Relaxed crystal structures

CeAl2 (Fd-3m), relaxed in r2SCAN:
{"group": "Fd-3m", "origin": 2, "cell": {"a": 7.974}, "sites": [["Ce", "8a", 0.125, 0.125, 0.125], ["Al", "16d", 0.5, 0.5, 0.5]]}

LaAl2 (Fd-3m), relaxed in BEEF-vdW:
{"group": "Fd-3m", "origin": 2, "cell": {"a": 8.137}, "sites": [["La", "8a", 0.125, 0.125, 0.125], ["Al", "16d", 0.5, 0.5, 0.5]]}
